Relaxed surfaces of Ti2WO6 (P42/mnm)

Miller indices refer to the conventional cell with roughly a = 4.7 Å, c = 8.8 Å. A slab's termination, or an adsorbate's site, needn't be the most stable one. Unless it was free, the lattice is the bulk crystal's, which may come from another functional.

A (110) slab (36 O, 12 Ti and 6 W atoms), relaxed in r2SCAN:
54
Lattice="6.6492 0 0 0 8.713 0 0 0 24.1917" pbc="T T F"
O 0 0 7.51
O 0 2.923 7.501
O 0 5.79 7.501
O 2.03 1.417 8.513
O 4.619 1.417 8.513
O 2.03 7.296 8.513
O 4.619 7.296 8.513
Ti 0 1.411 8.623
W 0 4.356 8.636
O 2.025 4.356 8.575
O 4.624 4.356 8.575
Ti 0 7.302 8.623
Ti 3.325 2.849 8.814
Ti 3.325 5.864 8.814
W 3.325 0 9.014
O 0 0 10.12
O 0 2.945 10.058
O 0 5.768 10.058
O 3.325 2.947 10.643
O 3.325 5.766 10.643
O 3.325 0 10.778
W 0 0 12.096
O 1.402 1.427 12.096
O 5.247 1.427 12.096
Ti 3.325 1.693 12.096
Ti 0 2.844 12.096
O 1.35 4.356 12.096
W 3.325 4.356 12.096
O 5.299 4.356 12.096
Ti 0 5.869 12.096
Ti 3.325 7.02 12.096
O 1.402 7.286 12.096
O 5.247 7.286 12.096
O 3.325 0 13.414
O 3.325 2.947 13.548
O 3.325 5.766 13.548
O 0 0 14.071
O 0 2.945 14.134
O 0 5.768 14.134
W 3.325 0 15.177
Ti 3.325 2.849 15.377
Ti 3.325 5.864 15.377
Ti 0 1.411 15.569
W 0 4.356 15.556
O 2.025 4.356 15.617
O 4.624 4.356 15.617
Ti 0 7.302 15.569
O 2.03 1.417 15.679
O 4.619 1.417 15.679
O 2.03 7.296 15.679
O 4.619 7.296 15.679
O 0 0 16.681
O 0 2.923 16.691
O 0 5.79 16.691

A (110) slab with F added as an adsorbate (1 F, 36 O, 12 Ti and 6 W atoms), relaxed in r2SCAN with the first 33 atoms held:
55
Lattice="6.6492 0 0 0 8.713 0 0 0 24.1917" pbc="T T F"
O 0 0 6.26
O 0 2.923 6.251
O 0 5.79 6.251
O 2.03 1.417 7.263
O 4.619 1.417 7.263
O 2.025 4.356 7.325
O 4.624 4.356 7.325
O 2.03 7.296 7.263
O 4.619 7.296 7.263
Ti 0 1.411 7.373
W 0 4.356 7.386
Ti 0 7.302 7.373
Ti 3.325 2.849 7.564
Ti 3.325 5.864 7.564
W 3.325 0 7.764
O 0 2.945 8.808
O 0 5.768 8.808
O 0 0 8.87
O 3.325 2.947 9.393
O 3.325 5.766 9.393
O 3.325 0 9.528
W 0 0 10.846
O 1.402 1.427 10.846
O 5.247 1.427 10.846
Ti 3.325 1.693 10.846
Ti 0 2.844 10.846
O 1.35 4.356 10.846
W 3.325 4.356 10.846
O 5.299 4.356 10.846
Ti 0 5.869 10.846
Ti 3.325 7.02 10.846
O 1.402 7.286 10.846
O 5.247 7.286 10.846
O 3.325 0.022 12.119
O 3.325 2.941 12.281
O 3.325 5.773 12.272
O 0.001 0.027 12.802
O 0.003 5.742 12.837
O 0.003 2.92 12.86
W 3.328 0.058 13.89
Ti 3.327 2.795 14.11
O 2.044 7.333 14.192
O 4.611 7.333 14.191
Ti 0.003 1.4 14.319
W 0.002 4.343 14.26
O 2.001 4.333 14.27
O 4.655 4.334 14.268
Ti 0.002 7.29 14.268
Ti 3.326 5.77 14.37
O 2.015 1.4 14.477
O 4.641 1.4 14.477
O 0.003 2.929 15.415
O 0.004 5.785 15.384
O 0.003 8.665 15.401
F 3.329 5.867 16.146

A (110) slab with F added as an adsorbate (1 F, 36 O, 12 Ti and 6 W atoms), relaxed in r2SCAN with the first 33 atoms held:
55
Lattice="6.6492 0 0 0 8.713 0 0 0 24.1917" pbc="T T F"
O 0 0 6.26
O 0 2.923 6.251
O 0 5.79 6.251
O 2.03 1.417 7.263
O 4.619 1.417 7.263
O 2.025 4.356 7.325
O 4.624 4.356 7.325
O 2.03 7.296 7.263
O 4.619 7.296 7.263
Ti 0 1.411 7.373
W 0 4.356 7.386
Ti 0 7.302 7.373
Ti 3.325 2.849 7.564
Ti 3.325 5.864 7.564
W 3.325 0 7.764
O 0 2.945 8.808
O 0 5.768 8.808
O 0 0 8.87
O 3.325 2.947 9.393
O 3.325 5.766 9.393
O 3.325 0 9.528
W 0 0 10.846
O 1.402 1.427 10.846
O 5.247 1.427 10.846
Ti 3.325 1.693 10.846
Ti 0 2.844 10.846
O 1.35 4.356 10.846
W 3.325 4.356 10.846
O 5.299 4.356 10.846
Ti 0 5.869 10.846
Ti 3.325 7.02 10.846
O 1.402 7.286 10.846
O 5.247 7.286 10.846
O 3.325 0.005 12.243
O 3.325 2.964 12.277
O 3.325 5.75 12.277
O 0.001 2.977 12.842
O 0.001 5.739 12.842
O 0.001 8.711 12.777
W 3.326 0.006 14.097
Ti 3.325 2.845 14.104
Ti 3.326 5.862 14.103
O 1.986 7.219 14.239
O 4.665 7.22 14.239
Ti 0.001 1.389 14.262
O 1.98 1.503 14.251
O 4.671 1.503 14.251
W 0.001 4.333 14.29
Ti 0.001 7.264 14.258
O 2.021 4.36 14.359
O 4.631 4.36 14.359
O 0.001 2.911 15.409
O 0.001 5.78 15.406
O 0.001 8.696 15.359
F 3.327 0.004 15.988

A (110) slab (36 O, 12 Ti and 6 W atoms), relaxed in r2SCAN with the first 33 atoms held:
54
Lattice="6.6492 0 0 0 8.713 0 0 0 24.1917" pbc="T T F"
O 0 0 6.26
O 0 2.923 6.251
O 0 5.79 6.251
O 2.03 1.417 7.263
O 4.619 1.417 7.263
O 2.025 4.356 7.325
O 4.624 4.356 7.325
O 2.03 7.296 7.263
O 4.619 7.296 7.263
Ti 0 1.411 7.373
W 0 4.356 7.386
Ti 0 7.302 7.373
Ti 3.325 2.849 7.564
Ti 3.325 5.864 7.564
W 3.325 0 7.764
O 0 2.945 8.808
O 0 5.768 8.808
O 0 0 8.87
O 3.325 2.947 9.393
O 3.325 5.766 9.393
O 3.325 0 9.528
W 0 0 10.846
O 1.402 1.427 10.846
O 5.247 1.427 10.846
Ti 3.325 1.693 10.846
Ti 0 2.844 10.846
O 1.35 4.356 10.846
W 3.325 4.356 10.846
O 5.299 4.356 10.846
Ti 0 5.869 10.846
Ti 3.325 7.02 10.846
O 1.402 7.286 10.846
O 5.247 7.286 10.846
O 3.324 0.005 12.155
O 3.325 2.953 12.296
O 3.325 5.758 12.298
O 0 0.019 12.817
O 0 2.928 12.881
O 6.648 5.755 12.87
W 3.323 0.084 13.923
Ti 3.323 2.787 14.126
Ti 3.326 5.783 14.127
Ti 6.648 1.425 14.323
W 0 4.363 14.297
Ti 0.001 7.311 14.31
O 2.07 7.323 14.336
O 4.578 7.323 14.336
O 2.018 4.375 14.369
O 4.63 4.374 14.369
O 2.001 1.418 14.501
O 4.646 1.419 14.5
O 0 2.939 15.441
O 6.648 5.811 15.426
O 6.648 8.694 15.428
